Relaxed structures: Pm-3m BaSnO3(100) on I4/mmm Sr4As2O(001)

5 cells of BaSnO3(100) on 4 of Sr4As2O(001), with [02-1] along [010]; the film is strained by +5.0% and +5.0% in the plane and −2.4% along its normal. The learned potential PET-MAD placed the film on the substrate, for up to three pairs of terminations. DFT then relaxed up to 6 Å on each side of the interface, with the rest of the substrate held and the rest of the film rigid, and the same atoms of each slab alone.

The interface (24 As, 25 Ba, 87 O, 25 Sn and 48 Sr atoms), relaxed in r2SCAN+rVV10:
209
Lattice="9.6777 0 0 0 9.6777 0 0 0 56" pbc="T T F"
Sr 0.001 0.007 6.84
Sr 4.84 0.007 6.84
Sr 0.001 4.846 6.84
Sr 4.84 4.846 6.84
As 2.416 2.415 7.373
As 7.254 2.415 7.373
As 2.416 7.254 7.373
As 7.254 7.254 7.373
O 0 4.838 9.444
O 4.838 4.838 9.444
O 0 9.676 9.444
O 4.838 9.676 9.444
Sr 2.418 0 9.57
Sr 7.257 0 9.57
Sr 4.836 2.42 9.572
Sr 9.675 2.42 9.572
Sr 2.418 4.838 9.57
Sr 7.257 4.838 9.57
Sr 4.836 7.259 9.572
Sr 9.675 7.259 9.572
As 2.419 2.419 11.829
As 7.258 2.419 11.829
As 2.419 7.258 11.829
As 7.258 7.258 11.829
Sr 0 0 12.438
Sr 4.839 0 12.438
Sr 0 4.839 12.438
Sr 4.839 4.839 12.438
Sr 2.419 2.419 14.94
Sr 7.258 2.419 14.94
Sr 2.419 7.258 14.94
Sr 7.258 7.258 14.94
As 0 0 15.55
As 4.839 0 15.55
As 0 4.839 15.55
As 4.839 4.839 15.55
Sr 2.419 0 17.765
Sr 7.258 0 17.765
Sr 0 2.419 17.765
O 2.419 2.419 17.765
Sr 4.839 2.419 17.765
O 7.258 2.419 17.765
Sr 2.419 4.839 17.765
Sr 7.258 4.839 17.765
Sr 0 7.258 17.765
O 2.419 7.258 17.765
Sr 4.839 7.258 17.765
O 7.258 7.258 17.765
As 0 0 19.98
As 4.839 0 19.98
As 0 4.839 19.98
As 4.839 4.839 19.98
Sr 2.419 2.419 20.589
Sr 7.258 2.419 20.589
Sr 2.419 7.258 20.589
Sr 7.258 7.258 20.589
Sr 0 0 23.091
Sr 4.839 0 23.091
Sr 0 4.839 23.091
Sr 4.839 4.839 23.091
As 2.419 2.419 23.701
As 7.258 2.419 23.701
As 2.419 7.258 23.701
As 7.258 7.258 23.701
O 9.672 9.664 25.44
O 4.857 4.842 25.451
O 4.835 9.663 25.545
O 9.663 4.831 25.628
Sr 0.161 2.385 25.811
Sr 4.648 2.408 25.804
Sr 2.459 5.01 25.831
Sr 7.252 0.199 25.881
Sr 5.095 7.259 25.928
Sr 9.506 7.285 25.881
Sr 2.43 9.434 25.867
Sr 7.209 4.715 26.09
As 1.803 1.334 28.305
As 3.273 6.821 28.253
As 7.588 8.157 28.335
As 6.027 2.877 28.357
Sr 4.739 0.027 29.372
Sr 8.606 1.756 29.618
Sr 2.906 3.921 29.568
Sr 0.783 7.84 29.642
O 1.644 5.745 30.889
O 6.681 0.849 31.02
Sn 1.868 1.014 31.01
O 3.819 1.949 31.039
O 0.836 3.009 30.961
Sn 5.767 2.962 30.989
Sn 3.798 6.784 30.961
Sn 7.507 8.529 30.994
O 2.774 8.772 31.043
O 9.611 0.017 31.077
O 7.789 3.736 31.21
O 4.609 4.801 31.181
Sn 9.515 4.827 31.239
O 5.545 7.84 31.217
O 8.695 6.719 31.263
O 5.751 2.86 33.036
O 3.585 6.732 33.022
O 7.629 8.677 33.045
Ba 4.731 0.038 33.098
O 1.821 1.073 33.051
Ba 6.583 5.788 33.069
Ba 8.584 1.83 33.167
Ba 2.803 3.876 33.173
O 0.069 4.778 33.186
Ba 0.86 7.757 33.173
O 4.73 4.83 35.041
O 5.668 7.712 35.041
O 6.667 0.941 35.079
Sn 1.827 0.974 35.081
O 3.77 1.951 35.081
Sn 5.705 2.894 35.07
O 7.626 3.854 35.08
Sn 9.554 4.818 35.129
O 8.578 6.748 35.084
Sn 3.737 6.771 35.063
O 2.793 8.729 35.066
Sn 7.615 8.667 35.069
O 9.571 9.64 35.066
O 0.848 2.869 35.155
O 1.828 5.813 35.157
O 1.821 0.954 37.093
Ba 8.596 1.921 37.093
O 5.693 2.889 37.093
Ba 2.789 3.857 37.093
O 9.564 4.824 37.093
Ba 6.66 5.792 37.093
O 3.757 6.76 37.093
Ba 0.854 7.728 37.093
O 7.628 8.696 37.093
Ba 4.725 9.663 37.093
Sn 1.821 0.954 39.105
O 6.66 0.954 39.105
O 3.757 1.921 39.105
O 0.854 2.889 39.105
Sn 5.693 2.889 39.105
O 7.628 3.857 39.105
O 4.725 4.824 39.105
Sn 9.564 4.824 39.105
O 1.821 5.792 39.105
Sn 3.757 6.76 39.105
O 8.596 6.76 39.105
O 5.693 7.728 39.105
O 2.789 8.696 39.105
Sn 7.628 8.696 39.105
O 9.564 9.663 39.105
O 1.821 0.954 41.116
Ba 8.596 1.921 41.116
O 5.693 2.889 41.116
Ba 2.789 3.857 41.116
O 9.564 4.824 41.116
Ba 6.66 5.792 41.116
O 3.757 6.76 41.116
Ba 0.854 7.728 41.116
O 7.628 8.696 41.116
Ba 4.725 9.663 41.116
Sn 1.821 0.954 43.128
O 6.66 0.954 43.128
O 3.757 1.921 43.128
O 0.854 2.889 43.128
Sn 5.693 2.889 43.128
O 7.628 3.857 43.128
O 4.725 4.824 43.128
Sn 9.564 4.824 43.128
O 1.821 5.792 43.128
Sn 3.757 6.76 43.128
O 8.596 6.76 43.128
O 5.693 7.728 43.128
O 2.789 8.696 43.128
Sn 7.628 8.696 43.128
O 9.564 9.663 43.128
O 1.819 0.952 45.14
Ba 8.596 1.917 45.09
O 5.69 2.887 45.14
Ba 2.789 3.853 45.09
O 9.561 4.823 45.14
Ba 6.66 5.788 45.09
O 3.754 6.758 45.14
Ba 0.854 7.724 45.09
O 7.625 8.694 45.14
Ba 4.725 9.659 45.09
O 6.66 0.95 47.124
O 3.756 1.918 47.124
O 0.853 2.886 47.124
O 7.627 3.854 47.124
O 4.724 4.821 47.124
O 1.82 5.789 47.124
O 8.595 6.757 47.124
O 5.691 7.725 47.124
O 2.789 8.692 47.124
O 9.563 9.66 47.124
Sn 1.822 0.951 47.16
Sn 5.693 2.886 47.16
Sn 9.564 4.822 47.16
Sn 3.757 6.758 47.16
Sn 7.629 8.693 47.16
Ba 8.601 1.918 48.938
Ba 2.794 3.854 48.938
Ba 6.665 5.789 48.938
Ba 0.858 7.725 48.938
Ba 4.729 9.66 48.938
O 1.813 0.947 49.155
O 5.684 2.883 49.155
O 9.556 4.818 49.155
O 3.749 6.754 49.155
O 7.62 8.689 49.155

The strained slab of Pm-3m BaSnO3(100) alone (25 Ba, 75 O and 25 Sn atoms), relaxed in r2SCAN+rVV10:
125
Lattice="9.6777 0 0 0 9.6777 0 0 0 32" pbc="T T F"
Sn 1.82 0.948 6.977
O 6.659 0.949 7.02
O 3.756 1.916 7.02
O 0.852 2.884 7.02
Sn 5.691 2.884 6.977
O 7.627 3.852 7.02
O 4.723 4.82 7.02
Sn 9.562 4.819 6.977
O 1.82 5.787 7.02
Sn 3.756 6.755 6.977
O 8.595 6.755 7.02
O 5.691 7.723 7.02
O 2.788 8.691 7.02
Sn 7.627 8.69 6.977
O 9.562 9.658 7.02
Ba 8.595 1.916 8.906
Ba 2.788 3.852 8.906
Ba 6.66 5.787 8.906
Ba 0.853 7.723 8.906
Ba 4.724 9.659 8.906
O 1.819 0.949 8.956
O 5.69 2.885 8.956
O 9.561 4.82 8.956
O 3.755 6.756 8.956
O 7.626 8.691 8.956
Sn 1.82 0.95 10.967
O 6.659 0.95 10.961
O 3.756 1.918 10.961
O 0.852 2.886 10.961
Sn 5.691 2.885 10.967
O 7.627 3.853 10.961
O 4.723 4.821 10.961
Sn 9.562 4.821 10.967
O 1.82 5.789 10.961
Sn 3.756 6.756 10.967
O 8.595 6.757 10.961
O 5.691 7.724 10.961
O 2.788 8.692 10.961
Sn 7.627 8.692 10.967
O 9.562 9.66 10.961
O 1.82 0.951 12.968
Ba 8.595 1.919 12.968
O 5.691 2.887 12.968
Ba 2.788 3.854 12.968
O 9.563 4.822 12.968
Ba 6.659 5.79 12.968
O 3.756 6.758 12.968
Ba 0.853 7.726 12.968
O 7.627 8.693 12.968
Ba 4.724 9.661 12.968
Sn 1.82 0.951 14.98
O 6.659 0.951 14.98
O 3.756 1.919 14.98
O 0.853 2.887 14.98
Sn 5.691 2.887 14.98
O 7.627 3.854 14.98
O 4.724 4.822 14.98
Sn 9.563 4.822 14.98
O 1.82 5.79 14.98
Sn 3.756 6.758 14.98
O 8.595 6.758 14.98
O 5.691 7.726 14.98
O 2.788 8.693 14.98
Sn 7.627 8.693 14.98
O 9.563 9.661 14.98
O 1.82 0.951 16.991
Ba 8.595 1.919 16.991
O 5.691 2.887 16.991
Ba 2.788 3.854 16.991
O 9.563 4.822 16.991
Ba 6.659 5.79 16.991
O 3.756 6.758 16.991
Ba 0.853 7.726 16.991
O 7.627 8.693 16.991
Ba 4.724 9.661 16.991
Sn 1.82 0.951 19.003
O 6.659 0.951 19.003
O 3.756 1.919 19.003
O 0.853 2.887 19.003
Sn 5.691 2.887 19.003
O 7.627 3.854 19.003
O 4.724 4.822 19.003
Sn 9.563 4.822 19.003
O 1.82 5.79 19.003
Sn 3.756 6.758 19.003
O 8.595 6.758 19.003
O 5.691 7.726 19.003
O 2.788 8.693 19.003
Sn 7.627 8.693 19.003
O 9.563 9.661 19.003
O 1.818 0.95 21.015
Ba 8.595 1.915 20.965
O 5.689 2.885 21.015
Ba 2.788 3.85 20.965
O 9.56 4.821 21.015
Ba 6.659 5.786 20.965
O 3.753 6.756 21.015
Ba 0.853 7.721 20.965
O 7.624 8.692 21.015
Ba 4.724 9.657 20.965
Sn 1.821 0.949 23.035
O 6.659 0.948 22.999
O 3.755 1.916 22.999
O 0.852 2.883 22.999
Sn 5.692 2.884 23.035
O 7.626 3.851 22.999
O 4.723 4.819 22.999
Sn 9.563 4.82 23.035
O 1.819 5.787 22.999
Sn 3.756 6.755 23.035
O 8.595 6.755 22.999
O 5.691 7.722 22.999
O 2.788 8.69 22.999
Sn 7.628 8.691 23.035
O 9.562 9.658 22.999
Ba 8.6 1.916 24.813
Ba 2.793 3.851 24.813
Ba 6.664 5.787 24.813
Ba 0.857 7.723 24.813
Ba 4.728 9.658 24.813
O 1.812 0.945 25.03
O 5.684 2.88 25.03
O 9.555 4.816 25.03
O 3.748 6.751 25.03
O 7.619 8.687 25.03

The interface (24 As, 25 Ba, 87 O, 25 Sn and 48 Sr atoms), relaxed in r2SCAN+rVV10:
209
Lattice="9.6777 0 0 0 9.6777 0 0 0 56" pbc="T T F"
Sr 0.001 0.007 6.719
Sr 4.84 0.007 6.719
Sr 0.001 4.846 6.719
Sr 4.84 4.846 6.719
As 2.416 2.415 7.252
As 7.254 2.415 7.252
As 2.416 7.254 7.252
As 7.254 7.254 7.252
O 0 4.838 9.323
O 4.838 4.838 9.323
O 0 9.676 9.323
O 4.838 9.676 9.323
Sr 2.418 0 9.449
Sr 7.257 0 9.449
Sr 2.418 4.838 9.449
Sr 7.257 4.838 9.449
Sr 4.836 2.42 9.452
Sr 9.675 2.42 9.452
Sr 4.836 7.259 9.452
Sr 9.675 7.259 9.452
As 2.419 2.419 11.708
As 7.258 2.419 11.708
As 2.419 7.258 11.708
As 7.258 7.258 11.708
Sr 0 0 12.318
Sr 4.839 0 12.318
Sr 0 4.839 12.318
Sr 4.839 4.839 12.318
Sr 2.419 2.419 14.82
Sr 7.258 2.419 14.82
Sr 2.419 7.258 14.82
Sr 7.258 7.258 14.82
As 0 0 15.429
As 4.839 0 15.429
As 0 4.839 15.429
As 4.839 4.839 15.429
Sr 2.419 0 17.644
Sr 7.258 0 17.644
Sr 0 2.419 17.644
O 2.419 2.419 17.644
Sr 4.839 2.419 17.644
O 7.258 2.419 17.644
Sr 2.419 4.839 17.644
Sr 7.258 4.839 17.644
Sr 0 7.258 17.644
O 2.419 7.258 17.644
Sr 4.839 7.258 17.644
O 7.258 7.258 17.644
As 0 0 19.859
As 4.839 0 19.859
As 0 4.839 19.859
As 4.839 4.839 19.859
Sr 2.419 2.419 20.469
Sr 7.258 2.419 20.469
Sr 2.419 7.258 20.469
Sr 7.258 7.258 20.469
Sr 0 0 22.971
Sr 4.839 0 22.971
Sr 0 4.839 22.971
Sr 4.839 4.839 22.971
As 2.419 2.419 23.581
As 7.258 2.419 23.581
As 2.419 7.258 23.581
As 7.258 7.258 23.581
O 0.043 4.801 25.637
O 9.643 9.628 25.638
Sr 2.379 0.022 25.7
O 4.794 0.027 25.666
Sr 2.456 4.811 25.699
O 4.871 4.876 25.679
Sr 9.657 7.216 25.695
Sr 4.854 7.293 25.698
Sr 7.223 0.034 25.883
Sr 9.659 2.377 25.861
Sr 4.875 2.45 25.881
Sr 7.298 4.829 25.862
As 2.464 2.397 28.019
As 2.389 7.212 27.99
As 7.179 7.292 28.017
As 7.307 2.488 28.12
Sr 4.237 0.063 28.741
Sr 4.982 5.338 28.714
Sr 0.57 4.596 28.752
Sr 9.511 9.005 28.772
O 3.666 0.237 31.085
O 1.101 4.336 31.091
O 5.18 5.84 31.082
O 9.281 8.41 31.092
O 7.221 2.258 31.298
Ba 0.376 1.528 31.383
Ba 4.368 3.057 31.357
Ba 7.975 5.078 31.364
Ba 2.39 7.129 31.365
Ba 6.453 9.08 31.372
O 2.38 2.281 33.02
O 7.227 7.104 33.018
Sn 3.393 0.299 33.115
Sn 1.372 4.268 33.118
O 3.287 5.152 33.133
Sn 5.24 6.102 33.114
O 0.426 6.218 33.141
O 4.353 8.018 33.131
Sn 9.207 8.122 33.117
O 1.485 9.082 33.139
Sn 7.209 2.261 33.244
O 9.166 3.274 33.246
O 6.221 4.218 33.244
O 8.215 0.321 33.257
O 5.269 1.28 33.256
O 3.321 0.336 35.15
O 1.444 4.213 35.149
O 5.285 6.174 35.148
Ba 0.476 1.307 35.238
O 7.223 2.279 35.2
Ba 4.286 3.243 35.236
Ba 8.188 5.206 35.234
Ba 2.382 7.116 35.242
O 9.16 8.051 35.15
Ba 6.252 9.015 35.239
Sn 3.35 0.339 37.176
O 8.189 0.339 37.176
O 5.285 1.307 37.176
O 2.382 2.274 37.176
Sn 7.221 2.274 37.176
O 9.156 3.242 37.176
Sn 1.414 4.21 37.176
O 6.253 4.21 37.176
O 3.35 5.178 37.176
O 0.447 6.146 37.176
Sn 5.285 6.146 37.176
O 7.221 7.113 37.176
O 4.318 8.081 37.176
Sn 9.156 8.081 37.176
O 1.414 9.049 37.176
O 3.35 0.339 39.188
Ba 0.447 1.307 39.188
O 7.221 2.274 39.188
Ba 4.318 3.242 39.188
O 1.414 4.21 39.188
Ba 8.189 5.178 39.188
O 5.285 6.146 39.188
Ba 2.382 7.113 39.188
O 9.156 8.081 39.188
Ba 6.253 9.049 39.188
Sn 3.35 0.339 41.199
O 8.189 0.339 41.199
O 5.285 1.307 41.199
O 2.382 2.274 41.199
Sn 7.221 2.274 41.199
O 9.156 3.242 41.199
Sn 1.414 4.21 41.199
O 6.253 4.21 41.199
O 3.35 5.178 41.199
O 0.447 6.146 41.199
Sn 5.285 6.146 41.199
O 7.221 7.113 41.199
O 4.318 8.081 41.199
Sn 9.156 8.081 41.199
O 1.414 9.049 41.199
O 3.35 0.339 43.211
Ba 0.447 1.307 43.211
O 7.221 2.274 43.211
Ba 4.318 3.242 43.211
O 1.414 4.21 43.211
Ba 8.189 5.178 43.211
O 5.285 6.146 43.211
Ba 2.382 7.113 43.211
O 9.156 8.081 43.211
Ba 6.253 9.049 43.211
Sn 3.349 0.337 45.217
O 8.188 0.339 45.212
O 5.286 1.304 45.212
O 2.381 2.275 45.212
Sn 7.22 2.272 45.217
O 9.157 3.24 45.212
Sn 1.413 4.208 45.217
O 6.252 4.21 45.212
O 3.35 5.176 45.212
O 0.446 6.146 45.212
Sn 5.284 6.144 45.217
O 7.221 7.111 45.212
O 4.317 8.082 45.212
Sn 9.155 8.079 45.217
O 1.415 9.047 45.212
O 3.346 0.336 47.227
O 7.217 2.272 47.227
O 1.41 4.207 47.227
O 5.282 6.143 47.227
O 9.153 8.079 47.227
Ba 0.446 1.3 47.29
Ba 4.317 3.236 47.29
Ba 8.188 5.171 47.29
Ba 2.382 7.107 47.29
Ba 6.253 9.043 47.29
Sn 3.347 0.333 49.211
O 8.19 0.337 49.171
O 5.287 1.299 49.168
O 2.383 2.272 49.171
Sn 7.218 2.269 49.211
O 9.158 3.235 49.168
Sn 1.412 4.204 49.211
O 6.254 4.208 49.171
O 3.352 5.17 49.168
O 0.447 6.143 49.171
Sn 5.283 6.14 49.211
O 7.223 7.106 49.168
O 4.318 8.079 49.171
Sn 9.154 8.075 49.211
O 1.416 9.041 49.168

The strained slab of Pm-3m BaSnO3(100) alone (25 Ba, 75 O and 25 Sn atoms), relaxed in r2SCAN+rVV10:
125
Lattice="9.6777 0 0 0 9.6777 0 0 0 32" pbc="T T F"
O 3.347 0.334 6.973
O 7.218 2.269 6.973
O 1.411 4.205 6.973
O 5.282 6.14 6.973
O 9.153 8.076 6.973
Ba 0.446 1.3 7.192
Ba 4.317 3.236 7.192
Ba 8.188 5.171 7.192
Ba 2.381 7.107 7.192
Ba 6.252 9.043 7.192
Sn 3.348 0.333 8.962
O 8.187 0.334 9.003
O 5.283 1.301 9.003
O 2.38 2.269 9.003
Sn 7.219 2.269 8.962
O 9.154 3.237 9.003
Sn 1.413 4.204 8.962
O 6.251 4.205 9.003
O 3.348 5.172 9.003
O 0.445 6.14 9.003
Sn 5.284 6.14 8.962
O 7.219 7.108 9.003
O 4.316 8.076 9.003
Sn 9.155 8.075 8.962
O 1.412 9.043 9.003
O 3.347 0.334 10.99
Ba 0.446 1.302 11.031
O 7.218 2.27 10.99
Ba 4.317 3.237 11.031
O 1.412 4.205 10.99
Ba 8.188 5.173 11.031
O 5.283 6.141 10.99
Ba 2.381 7.109 11.031
O 9.154 8.076 10.99
Ba 6.252 9.044 11.031
Sn 3.349 0.335 12.996
O 8.188 0.335 12.996
O 5.284 1.303 12.996
O 2.381 2.271 12.996
Sn 7.22 2.271 12.996
O 9.155 3.239 12.996
Sn 1.413 4.206 12.996
O 6.252 4.206 12.996
O 3.349 5.174 12.996
O 0.445 6.142 12.996
Sn 5.284 6.142 12.996
O 7.22 7.11 12.996
O 4.316 8.077 12.996
Sn 9.155 8.077 12.996
O 1.413 9.045 12.996
O 3.349 0.335 15.007
Ba 0.445 1.303 15.007
O 7.22 2.271 15.007
Ba 4.316 3.239 15.007
O 1.413 4.206 15.007
Ba 8.188 5.174 15.007
O 5.284 6.142 15.007
Ba 2.381 7.11 15.007
O 9.155 8.077 15.007
Ba 6.252 9.045 15.007
Sn 3.349 0.335 17.019
O 8.188 0.335 17.019
O 5.284 1.303 17.019
O 2.381 2.271 17.019
Sn 7.22 2.271 17.019
O 9.155 3.239 17.019
Sn 1.413 4.206 17.019
O 6.252 4.206 17.019
O 3.349 5.174 17.019
O 0.445 6.142 17.019
Sn 5.284 6.142 17.019
O 7.22 7.11 17.019
O 4.316 8.077 17.019
Sn 9.155 8.077 17.019
O 1.413 9.045 17.019
O 3.349 0.335 19.03
Ba 0.445 1.303 19.03
O 7.22 2.271 19.03
Ba 4.316 3.239 19.03
O 1.413 4.206 19.03
Ba 8.188 5.174 19.03
O 5.284 6.142 19.03
Ba 2.381 7.11 19.03
O 9.155 8.077 19.03
Ba 6.252 9.045 19.03
Sn 3.347 0.333 21.037
O 8.187 0.336 21.032
O 5.284 1.301 21.032
O 2.38 2.271 21.032
Sn 7.218 2.269 21.037
O 9.155 3.236 21.032
Sn 1.412 4.205 21.037
O 6.251 4.207 21.032
O 3.349 5.172 21.032
O 0.445 6.142 21.032
Sn 5.283 6.14 21.037
O 7.22 7.107 21.032
O 4.316 8.078 21.032
Sn 9.154 8.076 21.037
O 1.413 9.043 21.032
O 3.345 0.333 23.047
O 7.216 2.268 23.047
O 1.409 4.204 23.047
O 5.28 6.139 23.047
O 9.151 8.075 23.047
Ba 0.445 1.297 23.109
Ba 4.316 3.232 23.109
Ba 8.187 5.168 23.109
Ba 2.381 7.103 23.109
Ba 6.252 9.039 23.109
Sn 3.346 0.33 25.031
O 8.188 0.333 24.991
O 5.286 1.296 24.988
O 2.382 2.269 24.991
Sn 7.217 2.265 25.031
O 9.157 3.231 24.988
Sn 1.411 4.201 25.031
O 6.253 4.204 24.991
O 3.35 5.167 24.988
O 0.446 6.14 24.991
Sn 5.282 6.136 25.031
O 7.221 7.102 24.988
O 4.317 8.075 24.991
Sn 9.153 8.072 25.031
O 1.415 9.038 24.988
